Relaxed surfaces of PInSi2 (P21)

Miller indices refer to the conventional cell with roughly a = 8.9 Å, b = 5.7 Å, c = 8.0 Å, beta = 116.6°. A slab's termination, or an adsorbate's site, needn't be the most stable one. Unless it was free, the lattice is the bulk crystal's, which may come from another functional.

A (100) slab (8 In, 8 P and 16 Si atoms), relaxed in r2SCAN+rVV10:
32
Lattice="5.6265 0 0 0 8.0102 0 0 0 28.5647" pbc="T T F"
Si 1.413 3.015 6.69
P 1.175 7.384 7.394
In 2.552 5.169 7.658
Si 2.371 1.25 7.793
In 0.187 2.946 9.114
P 4.566 5.242 9.236
Si 5.623 7.235 9.32
Si 4.097 1.022 9.363
P 1.696 3.017 11.252
In 2.931 5.257 11.254
Si 1.29 7.265 11.296
Si 2.844 1.075 11.356
P 4.305 1.111 13.164
In 0.116 3.255 13.215
Si 5.606 7.212 13.273
Si 4.242 5.301 13.423
Si 1.429 7.18 15.142
In 2.93 1.215 15.349
Si 2.793 5.269 15.292
P 1.492 3.359 15.401
Si 0.031 3.396 17.209
P 4.51 1.453 17.312
Si 4.103 5.216 17.269
In 0.118 7.224 17.31
Si 1.284 3.448 19.201
Si 2.81 5.245 19.245
P 1.753 7.238 19.328
In 3.001 1.524 19.451
Si 5.184 3.22 20.772
In 5.365 7.311 20.906
P 3.989 5.097 21.171
Si 4.226 1.456 21.874

A (210) slab (16 In, 16 P and 32 Si atoms), relaxed in r2SCAN+rVV10 with the first 32 atoms held:
64
Lattice="8.0102 0 0 -3.8501 13.7826 0 0 0 25.118" pbc="T T F"
Si 1.043 0.739 10.45
Si -0.733 4.183 10.447
P 1.11 7.365 10.446
Si -0.822 10.859 10.419
P 5.302 0.361 10.725
P 3.018 3.798 10.712
Si 5.292 7.585 10.662
P 3.36 10.99 10.699
Si -0.799 6.387 11.302
Si -2.741 9.856 11.336
Si 3.425 13.225 11.342
In 5.301 2.841 11.382
Si 1.046 2.91 11.372
In 3.248 6.241 11.37
In -0.831 13.193 11.403
In 1.222 9.743 11.451
P 1.11 2.771 13.694
Si -0.822 6.265 13.667
Si 5.204 9.928 13.699
Si 3.427 13.372 13.696
Si 5.292 2.992 13.911
P 3.36 6.396 13.948
P 1.452 9.55 13.974
P -0.832 12.986 13.961
In 3.248 1.647 14.619
Si 7.212 1.793 14.551
Si 5.269 5.262 14.584
Si 3.425 8.631 14.59
In 1.451 12.03 14.631
Si -2.804 12.099 14.621
In 1.222 5.149 14.699
In -0.831 8.599 14.652
P 4.423 4.277 6.848
P 1.932 7.678 6.817
P 0.001 11.461 6.889
P 6.422 1.247 7.176
In 4.257 6.745 7.431
In 2.068 10.125 7.406
Si 6.26 3.423 7.721
Si 0.075 0.096 8.195
In 2.411 3.49 8.205
Si 2.176 0.932 8.268
Si 0.115 4.685 8.261
Si 0.349 7.058 8.309
Si -1.577 10.532 8.283
In 0.659 13.579 8.259
Si -1.815 8.141 8.387
Si 4.117 11.453 8.427
Si 7.099 1.629 16.916
P -2.72 11.925 16.883
Si 5.072 5.42 16.955
Si 3.554 8.878 16.955
P 3.518 1.84 17.219
Si 1.627 12.255 17.225
P 1.563 4.944 17.271
P -0.879 8.365 17.25
In 1.349 0.638 17.401
In -0.805 4.112 17.413
In 1.473 7.467 17.459
In -0.464 10.835 17.479
Si 3.5 11.002 18.024
Si 5.317 0.673 18.122
Si 5.152 7.507 18.067
Si 3.499 4.021 18.159

A (11-2) slab (16 In, 16 P and 32 Si atoms), relaxed in r2SCAN+rVV10 with the first 32 atoms held:
64
Lattice="10.479 0 0 -1.4939 10.491 0 0 0 25.3541" pbc="T T F"
Si 3.485 2.295 10.432
In 10.246 1.021 10.477
Si 7.119 3.538 10.492
Si 0.406 4.813 10.509
Si 4.111 6.137 10.645
In 1.18 8.88 10.618
In 5.021 10.156 10.566
In 7.895 7.487 10.672
Si 2.628 4.36 11.181
P 5.621 1.976 11.299
Si 9.327 3.236 11.293
Si 6.299 5.59 11.334
P 2.146 0.749 11.398
Si -0.229 6.91 11.407
P 3.536 8.238 11.464
P 7.283 9.775 11.659
In 2.788 4.468 13.739
Si 6.506 5.743 13.695
In 9.536 3.112 13.829
Si -0.339 6.985 13.755
Si 3.427 8.261 13.771
In 1.931 0.443 13.935
In 5.695 1.837 13.881
Si 7.132 9.584 13.907
Si 5.649 7.808 14.444
P 8.642 5.424 14.562
Si 1.869 6.683 14.555
Si -1.159 9.038 14.596
P 8.051 1.194 14.727
P 5.167 4.197 14.661
Si 2.792 10.358 14.669
P 1.319 2.731 14.922
In 2.004 6.771 6.497
Si -0.853 9.231 6.888
Si 2.416 10.475 7.009
Si 7.835 1.242 7.732
In 5.783 8.027 7.738
Si 10.077 0.716 7.787
In 4.698 3.966 7.796
In 8.785 5.326 7.839
Si 0.971 2.54 7.936
Si 4.607 10.26 7.89
P 8.238 7.757 8.033
P 1.117 8.895 8.045
Si 3.191 1.948 8.083
Si 7.165 3.411 8.123
P 0.712 4.754 8.211
P 4.059 6.32 8.377
Si 7.18 1.426 16.801
Si 6.321 3.698 16.781
Si 3.985 10.229 16.844
Si 3.206 0.112 17.038
Si 2.268 2.326 16.988
Si 8.894 9.306 16.97
In 8.132 5.582 17.146
In 5.242 7.866 17.073
In 1.517 6.731 17.194
Si 0.106 2.78 17.631
In 3.976 4.206 17.653
Si 9.312 0.889 17.771
P 0.449 9.061 17.971
P 7.59 7.875 18.115
P -0.15 4.862 18.19
P 3.659 6.477 18.53

A (10-1) slab (16 In, 16 P and 32 Si atoms), relaxed in r2SCAN+rVV10 with the first 28 atoms held:
64
Lattice="5.6265 0 0 0 17.9595 0 0 0 28.5375" pbc="T T F"
Si 4.02 7.593 11.518
Si 4.02 16.572 11.518
In 0.06 3.09 11.653
In 0.06 12.07 11.653
P 1.675 4.923 12.351
P 1.675 13.903 12.351
Si 2.715 0.329 12.489
Si 2.715 9.309 12.489
In 0.029 6.667 13.265
In 0.029 15.647 13.265
Si 4.18 1.967 13.372
Si 4.18 10.947 13.372
Si 1.366 8.57 14.269
Si 1.366 17.55 14.269
In 2.842 3.87 14.377
In 2.842 12.85 14.377
Si 5.528 1.228 15.152
Si 5.528 10.208 15.152
P 4.488 5.614 15.29
P 4.488 14.594 15.29
In 2.873 7.447 15.989
In 2.873 16.427 15.989
Si 1.207 2.945 16.123
Si 1.207 11.925 16.123
P 4.235 0.464 16.906
P 4.235 9.443 16.906
Si 5.594 4.724 17.05
Si 5.594 13.704 17.05
Si 0.458 11.507 7.087
In 3.599 15.803 7.71
Si 5.332 5.291 7.845
P 4.797 0.203 7.94
In 3.593 7.319 7.859
Si 5.376 13.758 8.138
P 4.747 9.786 8.201
In 2.586 11.195 8.697
Si 1.206 6.76 8.996
Si 1.275 15.421 8.967
In 3.317 1.894 9.117
P 4.215 4.283 9.682
Si 0.046 17.317 9.848
P 4.078 13.072 9.867
Si 0.032 8.592 9.986
Si 2.722 5.824 10.586
Si 2.786 14.763 10.646
P 1.431 1.068 10.69
P 1.478 10.138 10.791
Si 2.735 10.926 17.688
Si 2.845 2.197 17.756
P 1.246 6.457 17.778
P 1.39 15.302 17.936
Si 4.118 12.606 18.615
Si 4.073 4.078 18.702
In 5.345 8.304 18.949
In 0.035 0.007 19.066
Si 2.56 5.794 19.507
P 1.86 9.745 19.489
Si 2.925 14.426 19.481
P 1.989 1.461 19.712
Si 5.293 15.511 19.746
In 0.794 3.789 19.981
In 0.622 12.04 20.142
Si 3.247 8.012 20.6
Si 1.233 14.335 21.214
